Relaxed structures: Ge0.875Sn0.125/Si0.1875Ge0.8125 on Ge(001)

Each layer is strained to the substrate's lattice, and an alloy is one quasirandom cell.

A superlattice of the two layers (Ge82Si9Sn5), relaxed in r2SCAN:
96
Lattice="7.9903 0 0 0 7.9903 0 0 0 34.282" pbc="T T T"
Ge 7.966 4.024 0.723
Ge 4.019 3.994 0.76
Ge 4.003 7.988 0.795
Ge 7.986 7.957 0.761
Ge 1.981 4.03 2.115
Ge 6.01 4 2.202
Ge 1.984 7.953 2.186
Ge 6.011 7.977 2.211
Ge 1.911 2.028 3.489
Ge 6.083 1.995 3.604
Ge 2.009 5.957 3.624
Ge 5.984 5.986 3.663
Ge 0.056 2.02 5.048
Ge 0.022 5.969 5.047
Sn 3.944 2.015 5.056
Ge 3.975 5.96 5.107
Ge 0.104 7.98 6.425
Ge 0.026 4.005 6.518
Ge 3.87 7.912 6.546
Ge 3.979 4.054 6.641
Sn 6.02 0.052 7.946
Ge 1.965 4.027 8.042
Ge 6.034 3.966 7.964
Ge 1.948 7.951 8.03
Ge 1.914 1.994 9.413
Ge 6.09 2.095 9.49
Ge 1.972 5.989 9.535
Sn 5.991 5.92 9.63
Ge 0.028 2.023 10.976
Sn 3.98 2.018 10.979
Ge 0.106 5.978 11.077
Ge 3.868 5.975 11.095
Ge 0.023 0.008 12.426
Ge 0.052 3.996 12.472
Ge 3.971 7.931 12.532
Ge 3.943 4.055 12.578
Ge 1.962 0 13.926
Ge 6.024 4.034 13.885
Ge 6.025 7.954 13.876
Ge 1.962 3.999 13.993
Ge 6.073 1.996 15.24
Ge 1.913 1.978 15.346
Ge 1.974 6.016 15.393
Ge 6.016 5.997 15.373
Sn 4.027 1.985 16.811
Ge 7.955 1.984 16.789
Ge 3.997 6.007 16.803
Ge 7.987 6.006 16.825
Ge 7.981 3.99 18.209
Ge 7.953 0.004 18.253
Ge 4.001 4.086 18.299
Ge 4.032 7.9 18.341
Ge 1.975 0.013 19.684
Ge 1.973 3.981 19.665
Ge 6.018 4.043 19.677
Si 6.016 7.944 19.691
Si 1.989 2.005 21.05
Ge 6.002 1.973 21.022
Ge 1.961 5.984 21.078
Si 6.03 6.017 21.063
Ge 3.976 2.001 22.41
Ge 4.028 5.99 22.409
Ge 0.02 2 22.458
Ge 7.957 5.991 22.504
Si 0.002 0.009 23.835
Ge 3.995 0 23.82
Ge 4.027 3.995 23.84
Si 7.963 3.986 23.853
Ge 6.021 0.008 25.209
Ge 1.972 3.995 25.214
Si 6.021 3.988 25.208
Ge 1.972 7.989 25.212
Ge 1.992 1.994 26.634
Ge 6.004 2.027 26.601
Ge 1.99 5.995 26.63
Ge 6.006 5.964 26.598
Ge 4.011 1.998 28.022
Ge 7.98 1.998 28.045
Ge 4.003 5.989 28.023
Ge 7.988 5.989 28.046
Ge 4.03 0.002 29.445
Ge 3.997 3.99 29.439
Ge 7.96 -0.001 29.466
Ge 0.003 3.992 29.461
Si 5.988 7.968 30.849
Ge 2.007 0.029 30.85
Ge 2.008 3.963 30.871
Ge 5.987 4.016 30.863
Ge 5.992 1.962 32.227
Ge 2.013 5.998 32.243
Si 5.981 6.026 32.202
Si 2.001 1.989 32.256
Ge 0.02 1.983 33.635
Ge 3.978 1.984 33.637
Ge 4.04 6.004 33.633
Ge 7.949 6.005 33.579
